Relaxed surfaces of AlGaLi2Zn2As4 (I-42m)

Miller indices refer to the conventional cell with roughly a = 5.8 Å, c = 11.6 Å. A slab's termination, or an adsorbate's site, needn't be the most stable one. Unless it was free, the lattice is the bulk crystal's, which may come from another functional.

A (102) slab (5 Al, 20 As, 5 Ga, 10 Li and 10 Zn atoms), relaxed in r2SCAN:
50
Lattice="5.8116 0 0 0 16.3749 0 0 0 22.2973" pbc="T T F"
Li 2.779 4.105 6.694
Li 2.771 12.291 6.662
As 4.362 6.09 6.774
As 4.349 14.288 6.757
As 4.357 2.092 7.054
As 4.364 10.291 7.066
Zn 5.437 8.094 7.494
Zn 5.434 16.274 7.499
Ga 5.518 4.201 7.63
Al 5.494 12.407 7.64
Zn 3.111 14.314 8.944
Zn 3.106 6.119 8.951
As 1.545 16.306 9.047
Li 0.11 2.009 9.136
Al 2.983 2.011 9.101
As 1.531 8.101 9.064
Li 0.131 10.191 9.132
Ga 2.977 10.193 9.117
As 1.599 12.305 9.139
As 1.606 4.107 9.165
As 4.434 6.076 11.097
Al 0.094 8.125 11.149
Li 2.964 8.125 11.149
Zn 0.054 12.223 11.139
As 4.415 14.26 11.105
Ga 0.096 16.312 11.149
Li 2.95 16.312 11.149
As 4.415 1.989 11.192
Zn 0.054 4.026 11.159
As 4.434 10.173 11.2
As 1.606 12.142 13.132
As 1.599 3.944 13.159
Li 0.131 6.058 13.165
Ga 2.977 6.056 13.18
As 1.531 8.148 13.233
Li 0.11 14.24 13.161
Al 2.983 14.238 13.197
Zn 3.106 10.13 13.347
As 1.545 16.318 13.25
Zn 3.111 1.935 13.353
Al 5.494 3.842 14.657
Ga 5.518 12.048 14.667
Zn 5.437 8.155 14.803
Zn 5.434 16.35 14.798
As 4.364 5.958 15.232
As 4.357 14.157 15.243
As 4.349 1.961 15.54
As 4.362 10.159 15.524
Li 2.771 3.958 15.635
Li 2.779 12.144 15.603

A (110) slab (3 Al, 12 As, 3 Ga, 6 Li and 6 Zn atoms), relaxed in r2SCAN with the first 10 atoms held:
30
Lattice="7.0815 0 0 -2.312 6.6934 0 0 0 24.3421" pbc="T T F"
Ga 0 0 11.139
As -0.001 2.534 11.139
Al 2.385 3.347 11.139
As 2.374 5.867 11.139
Zn 3.541 0 13.194
Li 1.192 1.673 13.194
As 3.583 2.493 13.186
Zn -1.156 3.347 13.194
Li 3.577 5.02 13.194
As -1.114 5.84 13.203
As -0.042 2.558 6.848
As 2.338 5.898 6.848
Al 6.811 0.193 7.368
Ga 2.108 3.544 7.396
Zn -1.11 3.314 9
Zn 1.275 6.66 9
Li 1.219 1.659 9.094
As 3.599 2.482 9.099
Li 3.6 4.999 9.094
As -1.104 5.832 9.063
As 0.034 2.487 15.26
Ga 2.41 3.328 15.288
As 2.429 5.85 15.26
Al -2.281 6.671 15.307
Zn 3.179 0.255 16.71
Zn 5.566 3.605 16.71
As 3.477 2.568 17.393
As -1.222 5.916 17.401
Li 1.045 1.789 17.625
Li 3.419 5.122 17.625

A (103) slab (8 Al, 32 As, 8 Ga, 16 Li and 16 Zn atoms), relaxed in r2SCAN with the first 26 atoms held:
80
Lattice="10.8488 0 0 3.1132 11.1985 0 0 0 26.8862" pbc="T T F"
As 6.92 2.607 11.46
As 8.477 8.206 11.46
Zn 8.443 0.669 11.84
Zn 9.999 6.268 11.84
As 10.753 1.528 12.213
As 12.31 7.128 12.213
Li 2.24 2.393 12.641
Al 3.018 5.193 12.641
Li 3.797 7.993 12.641
Al 4.575 10.792 12.641
As 3.794 0.447 13.07
As 5.35 6.046 13.07
Zn 6.886 4.118 13.443
Zn 8.443 9.717 13.443
As 9.19 4.991 13.823
As 10.747 10.591 13.823
Li 9.976 0.243 14.245
Ga 10.754 3.042 14.245
Li 11.532 5.842 14.245
Ga 12.31 8.642 14.245
As 2.25 3.905 14.667
As 3.807 9.504 14.667
Zn 3.773 1.967 15.046
Zn 5.329 7.566 15.046
As 6.084 2.826 15.419
As 7.64 8.426 15.419
As 9.438 8.166 7.3
As 7.839 2.489 7.388
Li 11.819 9.025 7.425
Zn 5.744 1.506 7.514
Li 10.272 3.557 7.497
As 0.723 1.431 7.965
As 2.343 6.974 7.981
Ga 9.349 0.784 8.412
Ga 10.89 6.56 8.358
As 4.512 0.199 9.005
As 6.068 5.83 8.952
Li 8.258 6.817 8.983
Zn 5.144 10.994 9.04
Zn 3.697 5.389 9.052
Al 7.615 3.958 9.444
Al 9.3 9.409 9.355
Li 6.947 1.011 9.644
As 9.967 4.765 9.822
As 11.603 10.28 9.918
Zn 11.481 2.775 10.128
Zn 13.14 8.271 10.107
As 2.956 3.669 10.609
As 4.566 9.261 10.619
Li 5.36 4.54 11.031
Ga 6.175 7.28 10.997
Ga 4.575 1.782 11.062
Li 6.929 10.074 11.087
Al 7.651 0.92 15.833
Li 9.934 9.238 15.791
Li 8.411 3.696 15.856
Al 9.149 6.458 15.886
As 9.99 1.712 16.284
As 11.529 7.298 16.277
Zn 2.252 5.34 16.769
Zn 3.67 10.887 16.777
As 2.886 0.652 16.978
As 4.582 6.278 17.085
Li 5.22 1.457 17.236
Ga 6.208 4.364 17.432
Ga 7.527 9.899 17.506
Zn 10.325 3.575 17.825
As 8.516 5.174 17.932
Zn 11.872 9.085 17.851
As 9.996 10.745 17.858
Li 7.157 7.149 17.972
Al 3.05 2.58 18.445
Al 4.705 8.295 18.518
As 1.462 4.249 18.914
As 2.942 9.839 18.929
Zn 6.504 1.286 19.369
Li 3.662 5.365 19.412
As 5.222 3.213 19.478
Li 5.174 10.918 19.466
As 6.755 8.947 19.593

A (001) slab (3 Al, 12 As, 3 Ga, 6 Li and 6 Zn atoms), relaxed in r2SCAN:
30
Lattice="5.8116 0 0 0 5.8116 0 0 0 31.3613" pbc="T T F"
Zn 0 2.906 7.652
As 4.266 1.353 8.345
As 1.546 4.459 8.345
Al 0 0 9.851
Li 2.906 0 9.89
Ga 2.906 2.906 9.876
Li 0 2.906 10.094
As 1.461 1.422 11.376
As 4.351 4.39 11.376
Zn 2.906 0 12.802
Zn 0 2.906 12.8
As 4.352 1.46 14.211
As 1.459 4.352 14.211
Ga 0 0 15.681
Li 2.906 0 15.681
Li 0 2.906 15.681
Al 2.906 2.906 15.681
As 1.459 1.46 17.151
As 4.352 4.352 17.151
Zn 2.906 0 18.559
Zn 0 2.906 18.561
As 4.351 1.422 19.985
As 1.461 4.39 19.985
Li 0 2.906 21.268
Al 0 0 21.51
Li 2.906 0 21.471
Ga 2.906 2.906 21.485
As 1.546 1.353 23.016
As 4.266 4.459 23.016
Zn 0 2.906 23.709
